Relaxed point defects in Mg2SbCr3S8 (R-3m)

Each is one defect in a periodic cell, named by the atoms that it adds and removes. Nearby atoms may have rearranged, and its site needn't be the most stable one. Unless it was free, the lattice is the bulk crystal's, which may come from another functional.

One Cr vacancy (Cr17Mg12S48Sb6, net moment 1.9 μB), relaxed in r2SCAN:
83
Lattice="10.9061 6.2967 0 0 -12.5933 0 3.6354 -23.0877 -12.3041" pbc="T T T"
Mg 3.628 -31.474 -11.586
Mg 7.282 -25.176 -11.586
Mg 10.904 -18.83 -11.621
S 7.271 -27.412 -10.562
S 12.576 -24.057 -10.602
S 9.227 -24.045 -10.58
S 10.885 -21.114 -10.599
S 5.552 -30.397 -10.519
S 3.634 -27.28 -10.528
S 10.912 -27.3 -10.534
S 5.373 -24.068 -10.518
S 3.656 -21.101 -10.521
S 7.266 -20.987 -10.494
S 8.99 -17.81 -10.482
S 12.82 -17.784 -10.511
Cr 10.909 -25.17 -9.271
Cr 12.71 -22.043 -9.265
Cr 5.447 -28.335 -9.235
Cr 3.635 -25.187 -9.228
Cr 5.466 -22.033 -9.191
Cr 9.088 -22.038 -9.228
Cr 7.267 -18.907 -9.185
Cr 9.088 -15.742 -9.228
Cr 12.729 -15.741 -9.221
S 9.187 -13.673 -7.974
S 10.911 -10.496 -7.962
S 3.636 -23.093 -7.928
S 7.292 -22.963 -7.857
S 5.601 -20.019 -7.855
S 8.95 -20.031 -7.876
S 12.804 -20.009 -7.939
S 7.265 -16.777 -7.922
S 3.615 -16.679 -7.935
S 10.906 -16.665 -7.895
S 5.356 -13.699 -7.945
S 12.625 -13.68 -7.937
Mg 3.643 -18.899 -6.87
Mg 10.895 -18.901 -6.87
Mg 7.273 -12.654 -6.835
Sb 3.639 -14.683 -6.139
Sb 10.888 -14.654 -6.14
Sb 7.281 -8.483 -6.011
Mg 7.271 -16.73 -5.425
Mg 3.659 -10.457 -5.429
Mg 10.885 -10.456 -5.449
S 5.521 -9.292 -4.474
S 9.036 -9.289 -4.469
S 7.274 -6.409 -4.457
S 3.605 -18.866 -4.379
S 1.905 -15.679 -4.394
S 5.323 -15.721 -4.368
S 9.215 -15.713 -4.368
S 7.269 -12.861 -4.441
S 3.658 -12.689 -4.368
S 1.718 -9.37 -4.412
S 10.936 -6.272 -4.379
S 10.879 -12.67 -4.348
Cr 3.604 -16.795 -3.071
Cr 5.466 -13.668 -3.079
Cr 1.818 -13.643 -3.076
Cr 1.818 -7.346 -3.076
Cr 5.471 -7.327 -3.078
Cr 9.075 -7.321 -3.074
Cr 10.937 -4.194 -3.081
Cr 9.07 -1.069 -3.074
S 1.731 -11.607 -1.758
S 3.663 -8.319 -1.804
S 10.883 -8.299 -1.784
S 5.327 -5.276 -1.784
S 9.218 -5.268 -1.784
S 3.605 -2.124 -1.773
S 10.936 -2.123 -1.773
S 5.506 -11.7 -1.683
S 7.272 -8.128 -1.711
S 1.917 -5.322 -1.74
S 7.267 -1.986 -1.696
S 9.021 0.896 -1.678
Mg 3.657 -10.532 -0.703
Mg 7.271 -4.259 -0.727
Mg 10.883 2.062 -0.723
Sb 7.26 0.087 -0.141
Sb 3.654 -6.335 -0.012
Sb 10.903 -6.306 -0.013
